Relaxed surfaces of Hf3Se2 (I4/mmm)

Miller indices refer to the conventional cell with roughly a = 3.6 Å, c = 17.4 Å. A slab's termination, or an adsorbate's site, needn't be the most stable one. Unless it was free, the lattice is the bulk crystal's, which may come from another functional.

A (001) slab (Hf3Se2), relaxed in r2SCAN+rVV10:
5
Lattice="3.5421 0 0 0 3.5421 0 0 0 20.6923" pbc="T T F"
Se 0 0 7.491
Hf 1.771 1.771 8.561
Hf 0 0 10.346
Hf 1.771 1.771 12.131
Se 0 0 13.202

A (001) slab with H added as an adsorbate (HHf12Se8), relaxed in r2SCAN+rVV10 with the first 12 atoms held:
21
Lattice="7.0841 0 0 0 7.0841 0 0 0 20.6923" pbc="T T F"
Se 0 0 6.241
Se 3.542 0 6.241
Se 0 3.542 6.241
Se 3.542 3.542 6.241
Hf 1.771 1.771 7.311
Hf 5.313 1.771 7.311
Hf 1.771 5.313 7.311
Hf 5.313 5.313 7.311
Hf 0 0 9.096
Hf 3.542 0 9.096
Hf 0 3.542 9.096
Hf 3.542 3.542 9.096
Hf 5.312 5.312 10.846
Hf 5.313 1.772 10.924
Hf 1.772 5.313 10.924
Hf 1.771 1.771 11.075
Se 3.578 3.578 11.944
Se 7.049 3.579 11.943
Se 3.579 7.049 11.943
Se 7.048 7.048 11.942
H 1.769 1.769 12.925
